Relaxed surfaces of Gd2Hf2O7 (Fd-3m)

Miller indices refer to the conventional cell with roughly a = 10.5 Å. A slab's termination, or an adsorbate's site, needn't be the most stable one. Unless it was free, the lattice is the bulk crystal's, which may come from another functional.

A (211) slab (16 Gd, 16 Hf and 56 O atoms), relaxed in r2SCAN with the first 34 atoms held:
88
Lattice="7.4501 0 0 0 18.2489 0 0 0 23.9826" pbc="T T F"
O 4.015 11.169 9.459
O 7.16 11.169 9.459
O 4.015 15.731 9.459
O 7.16 15.731 9.459
Gd 0 0 9.626
Gd 3.725 0 9.626
Hf 0 9.124 9.626
Hf 3.725 9.124 9.626
O 0.29 2.518 9.793
O 3.435 2.518 9.793
O 0.29 7.08 9.793
O 3.435 7.08 9.793
O 5.588 8.601 10.367
O 5.588 13.163 10.367
Hf 1.863 6.083 10.701
Gd 5.588 6.083 10.701
O 1.863 12.926 10.701
Gd 1.863 15.207 10.701
Hf 5.588 15.207 10.701
O 1.863 17.489 10.701
O 5.588 3.565 11.036
O 5.588 17.252 11.036
O 0.29 5.086 11.609
O 3.435 5.086 11.609
O 0.29 9.648 11.609
O 3.435 9.648 11.609
Hf 0 3.041 11.777
Hf 3.725 3.041 11.777
Gd 0 12.166 11.777
Gd 3.725 12.166 11.777
O 4.015 0.997 11.944
O 7.16 0.997 11.944
O 4.015 14.684 11.944
O 7.16 14.684 11.944
O 1.863 6.393 6.479
Hf 5.587 9.147 6.543
O 5.587 15.504 6.517
Gd 5.587 18.021 6.585
O 5.588 10.974 6.88
O 1.862 15.082 7.075
O 0.142 3.566 7.368
O 3.583 3.566 7.368
O 3.787 17.329 7.369
O 7.388 17.328 7.369
Hf 3.779 15.325 7.487
Hf 7.396 15.325 7.487
O 4.173 8.523 7.585
O 7.001 8.522 7.585
Gd 0.23 5.796 7.667
Gd 3.495 5.795 7.666
O 3.916 13.298 7.887
O 7.262 13.296 7.889
O 1.862 0.843 8.446
Hf 1.863 2.803 8.362
O 5.588 0.849 8.458
Hf 5.586 12.271 8.516
O 5.587 5.406 8.578
Gd 1.858 11.957 8.644
Gd 5.588 3.105 8.679
O 1.863 4.944 9.019
O 1.862 9.714 8.988
O 1.863 7.141 12.495
O 1.862 2.429 12.552
Gd 1.861 0.053 12.745
O 5.587 11.431 12.717
Gd 5.584 9.147 12.788
O 5.587 6.824 12.865
O 1.862 15.647 12.99
Hf 5.587 0.227 13.122
Hf 1.862 9.092 13.06
O 1.865 11.464 13.295
Gd 0.134 6.135 13.715
Gd 3.592 6.132 13.715
O 0 3.89 13.789
O 3.725 3.887 13.789
Hf 3.77 15.395 13.784
Hf 7.403 15.394 13.783
O 3.796 17.348 13.84
O 7.379 17.347 13.839
O 0.203 8.634 14.091
O 3.525 8.638 14.088
O 5.589 1.594 14.313
O 5.587 15.169 14.45
Gd 1.861 3.4 14.697
O 0.468 13.591 14.776
O 3.246 13.602 14.79
O 1.862 5.533 15.005
Hf 1.86 12.396 14.981

A (211) slab (16 Gd, 16 Hf and 56 O atoms), relaxed in r2SCAN with the first 27 atoms held:
88
Lattice="7.4501 0 0 0 18.2489 0 0 0 23.9826" pbc="T T F"
O 1.863 6.393 6.478
Hf 5.587 9.147 6.543
O 5.587 15.504 6.516
Gd 5.587 18.021 6.585
O 5.588 10.974 6.88
O 1.862 15.082 7.075
O 0.142 3.566 7.368
O 3.583 3.566 7.368
O 3.787 17.329 7.369
O 7.388 17.328 7.369
Hf 3.779 15.325 7.486
Hf 7.396 15.325 7.486
O 4.173 8.523 7.584
O 7.001 8.522 7.585
Gd 0.23 5.796 7.667
Gd 3.495 5.795 7.666
O 3.916 13.298 7.887
O 7.262 13.296 7.889
O 1.862 0.843 8.446
Hf 1.863 2.803 8.361
O 5.588 0.849 8.457
Hf 5.586 12.271 8.515
O 5.587 5.406 8.577
Gd 1.858 11.957 8.644
Gd 5.588 3.105 8.679
O 1.863 4.944 9.018
O 1.862 9.714 8.988
O 4.068 11.124 9.444
O 7.107 11.125 9.444
O 3.928 15.566 9.487
O 7.247 15.565 9.488
Gd 0.089 0.146 9.57
Gd 3.636 0.146 9.57
Hf 0.026 9.067 9.648
Hf 3.698 9.067 9.647
O 0.338 7.067 9.801
O 3.386 7.067 9.801
O 0.313 2.521 9.886
O 3.411 2.521 9.886
O 5.587 8.624 10.436
O 5.587 13.128 10.405
O 1.862 12.88 10.592
Hf 1.862 5.966 10.725
Gd 5.588 6.03 10.7
Hf 5.588 15.2 10.681
O 1.863 17.344 10.72
Gd 1.862 15.177 10.95
O 5.587 3.69 10.965
O 5.588 17.167 11.089
O 0.288 5.056 11.631
O 3.438 5.057 11.632
O 0.422 9.698 11.571
O 3.302 9.699 11.571
Gd 3.828 11.983 11.583
Gd 7.346 11.984 11.584
O 3.809 0.802 11.808
O 7.366 0.802 11.809
Hf 3.896 2.933 11.995
Hf 7.279 2.933 11.995
O 4.039 14.617 12.06
O 7.136 14.616 12.061
O 1.862 7.157 12.476
O 1.862 2.396 12.745
O 5.587 11.312 12.687
Gd 1.863 18.245 12.729
Hf 5.588 0.104 12.752
O 5.587 6.783 12.877
Gd 5.587 9.08 12.858
O 5.588 2.111 12.99
Hf 1.862 9.119 13.05
O 1.863 15.776 13.23
O 1.861 11.455 13.313
Gd 0.143 6.157 13.697
Gd 3.582 6.157 13.696
O 4.038 17.358 13.826
O 7.137 17.358 13.826
O 3.758 3.896 13.909
O 7.417 3.897 13.909
Hf 3.831 15.363 13.879
Hf 7.345 15.363 13.88
O 0.161 8.623 14.047
O 3.562 8.624 14.047
O 5.587 15.118 14.668
Gd 1.862 3.451 14.774
O 0.479 13.634 14.902
O 3.248 13.631 14.899
O 1.862 5.586 15.015
Hf 1.862 12.408 14.983

A (211) slab with H2O added as an adsorbate (16 Gd, 2 H, 16 Hf and 57 O atoms), relaxed in r2SCAN with the first 27 atoms held:
91
Lattice="7.4501 0 0 0 18.2489 0 0 0 23.9826" pbc="T T F"
O 1.862 5.533 6.478
Hf 1.86 12.396 6.501
O 0.468 13.591 6.707
O 3.246 13.602 6.693
Gd 1.861 3.4 6.786
O 5.587 15.169 7.033
O 5.589 1.594 7.17
O 0.203 8.634 7.392
O 3.525 8.638 7.395
O 3.796 17.348 7.643
O 7.379 17.347 7.644
O 0 3.89 7.694
O 3.725 3.887 7.694
Hf 3.77 15.395 7.699
Hf 7.403 15.394 7.7
Gd 0.134 6.135 7.768
Gd 3.592 6.132 7.768
O 1.865 11.464 8.188
Hf 5.587 0.227 8.361
Hf 1.862 9.092 8.423
O 1.862 15.647 8.493
O 5.587 6.824 8.618
Gd 1.861 0.053 8.738
Gd 5.584 9.147 8.695
O 5.587 11.431 8.766
O 1.862 2.429 8.931
O 1.863 7.141 8.988
O 4.091 14.616 9.498
O 7.082 14.617 9.499
O 4.05 0.991 9.585
O 7.125 0.989 9.586
Hf 3.784 3.025 9.599
Hf 7.39 3.024 9.599
O 0.276 5.135 9.909
O 3.451 5.137 9.909
O 0.384 9.719 9.916
O 3.342 9.716 9.923
Gd 3.853 12.064 9.984
Gd 7.322 12.067 9.979
O 5.587 3.613 10.381
Gd 1.861 15.183 10.679
Hf 1.862 6.054 10.785
Gd 5.589 6.171 10.761
O 5.584 17.183 10.779
O 1.863 17.502 10.753
Hf 5.586 15.202 10.863
O 5.588 8.606 11.04
O 1.862 12.867 11.034
O 5.587 13.113 11.259
O 0.378 2.667 11.576
O 3.348 2.667 11.577
O 0.321 7.104 11.668
O 3.406 7.103 11.671
Gd 0.05 0.236 11.9
Gd 3.677 0.236 11.898
Hf 0.022 9.134 11.855
Hf 3.704 9.131 11.864
O 3.787 15.338 12.028
O 7.385 15.342 12.028
O 7.082 11.119 12.148
O 4.099 11.115 12.153
O 1.863 9.71 12.529
O 1.86 5.125 12.588
Gd 5.585 3.233 12.8
O 5.587 5.537 12.908
Gd 1.858 11.966 13.016
O 1.862 1.023 13.106
O 5.588 1.024 13.059
Hf 1.861 2.995 13.081
Hf 5.588 12.209 13.217
Gd 0.148 5.994 13.783
Gd 3.574 5.995 13.779
O 7.042 8.404 13.847
O 3.871 13.189 13.824
O 7.308 13.191 13.821
O 4.129 8.395 13.864
O 3.83 17.288 13.9
O 7.346 17.289 13.903
O 0.11 3.735 14.041
O 3.614 3.735 14.039
Hf 0.002 15.238 14.004
Hf 3.723 15.237 14.003
O 1.863 15.136 14.633
O 5.6 10.924 14.776
Gd 5.586 17.923 14.808
O 5.587 15.51 14.887
Hf 5.594 9.017 14.952
O 1.861 6.635 15.163
H 1.842 7.559 15.431
O 5.63 7.85 16.552
H 5.712 7.755 17.498

A (211) slab with H2O added as an adsorbate (16 Gd, 2 H, 16 Hf and 57 O atoms), relaxed in r2SCAN with the first 27 atoms held:
91
Lattice="7.4501 0 0 0 18.2489 0 0 0 23.9826" pbc="T T F"
O 1.862 5.533 6.478
Hf 1.86 12.396 6.501
O 0.468 13.591 6.707
O 3.246 13.602 6.693
Gd 1.861 3.4 6.786
O 5.587 15.169 7.033
O 5.589 1.594 7.17
O 0.203 8.634 7.392
O 3.525 8.638 7.395
O 3.796 17.348 7.643
O 7.379 17.347 7.644
O 0 3.89 7.694
O 3.725 3.887 7.694
Hf 3.77 15.395 7.699
Hf 7.403 15.394 7.7
Gd 0.134 6.135 7.768
Gd 3.592 6.132 7.768
O 1.865 11.464 8.188
Hf 5.587 0.227 8.361
Hf 1.862 9.092 8.423
O 1.862 15.647 8.493
O 5.587 6.824 8.618
Gd 1.861 0.053 8.738
Gd 5.584 9.147 8.695
O 5.587 11.431 8.766
O 1.862 2.429 8.931
O 1.863 7.141 8.988
O 4.092 14.617 9.498
O 7.082 14.618 9.499
O 4.05 0.989 9.585
O 7.125 0.989 9.585
Hf 3.785 3.024 9.599
Hf 7.39 3.024 9.599
O 0.275 5.135 9.91
O 3.451 5.137 9.909
O 0.384 9.72 9.918
O 3.342 9.719 9.92
Gd 3.853 12.064 9.982
Gd 7.322 12.065 9.98
O 5.587 3.614 10.381
Gd 1.862 15.183 10.678
Hf 1.863 6.052 10.785
Gd 5.588 6.172 10.761
O 5.586 17.181 10.781
O 1.862 17.503 10.753
Hf 5.586 15.201 10.865
O 5.587 8.606 11.04
O 1.862 12.867 11.031
O 5.587 13.111 11.261
O 0.377 2.667 11.575
O 3.344 2.668 11.574
O 0.321 7.104 11.669
O 3.404 7.103 11.671
Gd 0.049 0.237 11.899
Gd 3.675 0.238 11.899
Hf 0.022 9.133 11.858
Hf 3.703 9.132 11.86
O 3.788 15.337 12.03
O 7.386 15.339 12.03
O 4.094 11.117 12.154
O 7.082 11.118 12.152
O 1.862 9.71 12.527
O 1.862 5.127 12.591
Gd 5.589 3.235 12.801
O 5.587 5.539 12.913
Gd 1.86 11.968 13.013
O 1.862 1.024 13.106
O 5.587 1.026 13.057
Hf 1.863 2.996 13.081
Hf 5.587 12.206 13.22
Gd 0.149 5.995 13.784
Gd 3.577 5.994 13.786
O 3.873 13.191 13.828
O 7.303 13.191 13.826
O 4.131 8.401 13.854
O 7.043 8.401 13.85
O 3.832 17.289 13.899
O 7.343 17.289 13.9
O 0.108 3.733 14.038
O 3.616 3.732 14.038
Hf 0 15.238 14.007
Hf 3.724 15.237 14.007
O 1.862 15.139 14.633
O 5.593 10.917 14.776
Gd 5.586 17.927 14.807
O 5.587 15.513 14.895
Hf 5.589 9.009 14.951
O 1.862 6.606 15.177
H 1.852 7.495 15.541
O 5.602 7.808 16.527
H 5.616 7.628 17.463

A (211) slab with NH3 added as an adsorbate (16 Gd, 3 H, 16 Hf, 1 N and 56 O atoms), relaxed in r2SCAN with the first 27 atoms held:
92
Lattice="7.4501 0 0 0 18.2489 0 0 0 23.9826" pbc="T T F"
O 1.863 6.393 6.478
Hf 5.587 9.147 6.543
O 5.587 15.504 6.516
Gd 5.587 18.021 6.585
O 5.588 10.974 6.88
O 1.862 15.082 7.075
O 0.142 3.566 7.368
O 3.583 3.566 7.368
O 3.787 17.329 7.369
O 7.388 17.328 7.369
Hf 3.779 15.325 7.486
Hf 7.396 15.325 7.486
O 4.173 8.523 7.584
O 7.001 8.522 7.585
Gd 0.23 5.796 7.667
Gd 3.495 5.795 7.666
O 3.916 13.298 7.887
O 7.262 13.296 7.889
O 1.862 0.843 8.446
Hf 1.863 2.803 8.361
O 5.588 0.849 8.457
Hf 5.586 12.271 8.515
O 5.587 5.406 8.577
Gd 1.858 11.957 8.644
Gd 5.588 3.105 8.679
O 1.863 4.944 9.018
O 1.862 9.714 8.988
O 4.067 11.122 9.442
O 7.107 11.121 9.445
O 3.931 15.569 9.489
O 7.241 15.57 9.489
Gd 0.089 0.14 9.573
Gd 3.636 0.141 9.574
Hf 0.023 9.067 9.638
Hf 3.703 9.068 9.635
O 0.339 7.064 9.799
O 3.384 7.066 9.798
O 0.313 2.527 9.89
O 3.412 2.528 9.89
O 5.587 8.613 10.428
O 5.587 13.129 10.398
O 1.86 12.889 10.572
Hf 1.863 5.967 10.722
Gd 5.589 6.037 10.698
Hf 5.586 15.197 10.692
O 1.863 17.348 10.717
Gd 1.86 15.178 10.947
O 5.588 3.695 10.971
O 5.584 17.163 11.105
O 0.288 5.065 11.64
O 3.44 5.069 11.638
O 0.397 9.675 11.572
O 3.33 9.68 11.57
Gd 3.823 12.002 11.58
Gd 7.351 12 11.581
O 3.81 0.807 11.809
O 7.364 0.805 11.809
Hf 3.899 2.925 11.993
Hf 7.278 2.923 11.994
O 4.034 14.591 12.065
O 7.136 14.595 12.061
O 1.858 7.168 12.481
O 5.587 11.318 12.679
Gd 1.863 18.226 12.738
Hf 5.586 0.09 12.77
O 1.862 2.405 12.752
Gd 5.589 9.106 12.843
O 5.593 6.809 12.896
O 5.588 2.11 12.996
Hf 1.868 9.137 13.01
O 1.867 11.487 13.196
O 1.859 15.778 13.207
Gd 0.144 6.148 13.698
Gd 3.584 6.157 13.695
O 4.018 17.358 13.826
O 7.15 17.358 13.826
O 3.761 3.911 13.913
O 7.418 3.91 13.917
Hf 3.817 15.339 13.893
Hf 7.35 15.341 13.888
O 0.2 8.707 14.116
O 3.538 8.684 14.096
O 5.584 15.161 14.657
Gd 1.867 3.452 14.771
Hf 1.855 12.4 14.909
O 0.441 13.63 14.909
O 3.267 13.639 14.933
O 1.867 5.598 15.022
H 1.017 9.8 15.626
H 2.618 9.815 15.791
N 1.783 10.361 16.064
H 1.681 10.275 17.071

A (211) slab with NH3 added as an adsorbate (16 Gd, 3 H, 16 Hf, 1 N and 56 O atoms), relaxed in r2SCAN with the first 27 atoms held:
92
Lattice="7.4501 0 0 0 18.2489 0 0 0 23.9826" pbc="T T F"
O 1.862 5.533 6.478
Hf 1.86 12.396 6.501
O 0.468 13.591 6.707
O 3.246 13.602 6.693
Gd 1.861 3.4 6.786
O 5.587 15.169 7.033
O 5.589 1.594 7.17
O 0.203 8.634 7.392
O 3.525 8.638 7.395
O 3.796 17.348 7.643
O 7.379 17.347 7.644
O 0 3.89 7.694
O 3.725 3.887 7.694
Hf 3.77 15.395 7.699
Hf 7.403 15.394 7.7
Gd 0.134 6.135 7.768
Gd 3.592 6.132 7.768
O 1.865 11.464 8.188
Hf 5.587 0.227 8.361
Hf 1.862 9.092 8.423
O 1.862 15.647 8.493
O 5.587 6.824 8.618
Gd 1.861 0.053 8.738
Gd 5.584 9.147 8.695
O 5.587 11.431 8.766
O 1.862 2.429 8.931
O 1.863 7.141 8.988
O 4.09 14.61 9.498
O 7.081 14.614 9.5
O 4.052 0.984 9.578
O 7.126 0.994 9.588
Hf 3.792 3.026 9.603
Hf 7.396 3.027 9.607
O 3.449 5.129 9.908
O 0.258 5.158 9.916
O 3.352 9.745 9.875
O 0.395 9.707 9.962
Gd 3.841 12.084 9.954
Gd 7.315 12.061 9.991
O 5.595 3.615 10.393
Gd 1.858 15.19 10.68
Hf 1.867 6.051 10.784
Gd 5.617 6.158 10.787
O 5.592 17.179 10.77
O 1.867 17.497 10.752
Hf 5.586 15.21 10.863
O 5.593 8.613 11.045
O 1.848 12.866 11.027
O 5.588 13.106 11.262
O 3.322 2.639 11.548
O 0.372 2.663 11.598
O 3.415 7.113 11.624
O 0.381 7.135 11.738
Hf 3.674 9.141 11.796
Gd 0.063 0.24 11.906
Gd 3.687 0.269 11.884
Hf 0.005 9.127 11.888
O 3.794 15.321 12.029
O 7.376 15.324 12.038
O 4.063 11.133 12.122
O 7.062 11.111 12.185
O 1.885 5.077 12.548
O 1.849 9.718 12.532
Gd 5.72 3.256 12.838
O 5.703 5.544 12.937
Gd 1.865 11.966 13.007
O 1.872 1.002 13.106
O 5.603 1.026 13.056
Hf 1.905 2.98 13.095
Hf 5.56 12.219 13.189
Gd 3.595 5.933 13.726
O 4.15 8.457 13.729
O 3.852 13.188 13.827
Gd 0.314 6.031 13.891
O 7.256 13.183 13.855
O 3.829 17.286 13.888
O 7.335 17.28 13.908
O 3.671 3.674 14.017
O 6.971 8.37 14.019
Hf 3.715 15.245 14.006
Hf 7.432 15.234 14.014
O 0.181 3.716 14.098
O 1.849 15.128 14.631
O 5.467 10.897 14.768
Gd 5.576 17.938 14.799
O 5.569 15.51 14.907
Hf 5.433 9.023 14.954
O 2.088 6.579 15.107
H 3.191 7.437 15.951
N 4.01 7.939 16.512
H 3.535 8.656 17.058
H 4.326 7.264 17.203

A (211) slab with NH3 added as an adsorbate (16 Gd, 3 H, 16 Hf, 1 N and 56 O atoms), relaxed in r2SCAN with the first 27 atoms held:
92
Lattice="7.4501 0 0 0 18.2489 0 0 0 23.9826" pbc="T T F"
O 1.862 5.533 6.478
Hf 1.86 12.396 6.501
O 0.468 13.591 6.707
O 3.246 13.602 6.693
Gd 1.861 3.4 6.786
O 5.587 15.169 7.033
O 5.589 1.594 7.17
O 0.203 8.634 7.392
O 3.525 8.638 7.395
O 3.796 17.348 7.643
O 7.379 17.347 7.644
O 0 3.89 7.694
O 3.725 3.887 7.694
Hf 3.77 15.395 7.699
Hf 7.403 15.394 7.7
Gd 0.134 6.135 7.768
Gd 3.592 6.132 7.768
O 1.865 11.464 8.188
Hf 5.587 0.227 8.361
Hf 1.862 9.092 8.423
O 1.862 15.647 8.493
O 5.587 6.824 8.618
Gd 1.861 0.053 8.738
Gd 5.584 9.147 8.695
O 5.587 11.431 8.766
O 1.862 2.429 8.931
O 1.863 7.141 8.988
O 4.093 14.615 9.498
O 7.081 14.617 9.5
O 4.05 0.988 9.586
O 7.124 0.989 9.587
Hf 3.784 3.024 9.599
Hf 7.391 3.025 9.6
O 0.277 5.135 9.91
O 3.447 5.133 9.91
O 0.386 9.723 9.914
O 3.342 9.724 9.911
Gd 3.856 12.072 9.983
Gd 7.318 12.071 9.985
O 5.587 3.612 10.377
Gd 1.861 15.183 10.679
Hf 1.863 6.051 10.794
Gd 5.587 6.17 10.76
O 5.587 17.178 10.79
O 1.862 17.501 10.754
Hf 5.586 15.196 10.869
O 5.588 8.609 11.035
O 1.861 12.866 11.034
O 5.587 13.11 11.268
O 0.377 2.67 11.578
O 3.353 2.668 11.581
O 0.315 7.101 11.673
O 3.409 7.102 11.671
Hf 0.026 9.134 11.845
Hf 3.699 9.135 11.842
Gd 0.05 0.234 11.902
Gd 3.678 0.231 11.901
O 3.785 15.335 12.03
O 7.388 15.332 12.03
O 4.096 11.115 12.152
O 7.076 11.112 12.154
O 1.862 9.712 12.521
O 1.864 5.129 12.6
Gd 5.58 3.229 12.797
O 5.586 5.527 12.898
Gd 1.862 11.969 13.017
O 1.863 1.024 13.106
O 5.588 1.022 13.06
Hf 1.862 2.997 13.082
Hf 5.586 12.188 13.239
Gd 0.135 5.983 13.796
Gd 3.592 5.991 13.801
O 4.116 8.417 13.836
O 7.06 8.414 13.848
O 3.869 13.184 13.829
O 7.302 13.182 13.831
O 3.832 17.284 13.902
O 7.343 17.283 13.901
O 0.11 3.732 14.048
O 3.614 3.735 14.048
Hf 3.724 15.232 14.006
Hf 7.449 15.231 14.006
O 1.861 15.131 14.631
O 5.577 10.903 14.792
Gd 5.588 17.922 14.81
Hf 5.583 8.974 14.917
O 5.587 15.506 14.893
O 1.86 6.708 15.15
H 1.856 7.666 15.25
N 5.542 7.472 16.413
H 4.723 7.218 16.955
H 6.339 7.184 16.971

A (211) slab (16 Gd, 16 Hf and 56 O atoms), relaxed in r2SCAN with the first 27 atoms held:
88
Lattice="7.4501 0 0 0 18.2489 0 0 0 23.9826" pbc="T T F"
O 1.862 5.533 6.478
Hf 1.86 12.396 6.501
O 0.468 13.591 6.707
O 3.246 13.602 6.693
Gd 1.861 3.4 6.786
O 5.587 15.169 7.033
O 5.589 1.594 7.17
O 0.203 8.634 7.392
O 3.525 8.638 7.395
O 3.796 17.348 7.643
O 7.379 17.347 7.644
O 0 3.89 7.694
O 3.725 3.887 7.694
Hf 3.77 15.395 7.699
Hf 7.403 15.394 7.7
Gd 0.134 6.135 7.768
Gd 3.592 6.132 7.768
O 1.865 11.464 8.188
Hf 5.587 0.227 8.361
Hf 1.862 9.092 8.423
O 1.862 15.647 8.493
O 5.587 6.824 8.618
Gd 1.861 0.053 8.738
Gd 5.584 9.147 8.695
O 5.587 11.431 8.766
O 1.862 2.429 8.931
O 1.863 7.141 8.988
O 4.088 14.611 9.497
O 7.086 14.612 9.498
O 4.045 0.989 9.576
O 7.129 0.989 9.576
Hf 3.784 3.027 9.604
Hf 7.391 3.027 9.604
O 0.266 5.149 9.918
O 3.459 5.149 9.917
O 0.387 9.722 9.922
O 3.341 9.721 9.922
Gd 3.844 12.069 9.96
Gd 7.331 12.07 9.959
O 5.587 3.614 10.381
Gd 1.862 15.19 10.677
O 5.586 17.184 10.73
O 1.862 17.491 10.746
Hf 1.863 6.058 10.795
Gd 5.588 6.153 10.795
Hf 5.586 15.224 10.851
O 1.862 12.87 11.02
O 5.588 8.619 11.059
O 5.587 13.113 11.238
O 0.375 2.636 11.57
O 3.349 2.637 11.569
O 0.347 7.13 11.706
O 3.378 7.129 11.707
Hf 0.03 9.136 11.847
Hf 3.696 9.135 11.848
Gd 0.052 0.25 11.887
Gd 3.673 0.25 11.886
O 3.804 15.336 12.03
O 7.369 15.337 12.03
O 4.085 11.132 12.139
O 7.091 11.132 12.138
O 1.862 5.043 12.53
O 1.863 9.723 12.538
Gd 5.588 3.237 12.813
O 5.588 5.516 12.923
O 5.587 1.005 13.04
Gd 1.862 11.972 13
O 1.862 0.983 13.086
Hf 1.862 2.962 13.093
Hf 5.587 12.256 13.136
Gd 0.228 5.935 13.833
Gd 3.497 5.934 13.832
O 3.889 13.193 13.829
O 7.286 13.194 13.829
O 4.175 8.47 13.912
O 7.001 8.471 13.911
O 3.829 17.286 13.903
O 7.344 17.286 13.905
Hf 3.728 15.249 14.009
Hf 7.445 15.249 14.009
O 0.114 3.651 14.052
O 3.612 3.651 14.051
O 1.862 15.125 14.627
O 5.588 10.903 14.719
Gd 5.586 17.943 14.796
O 5.587 15.513 14.906
Hf 5.588 9.073 14.975
O 1.863 6.439 15.061
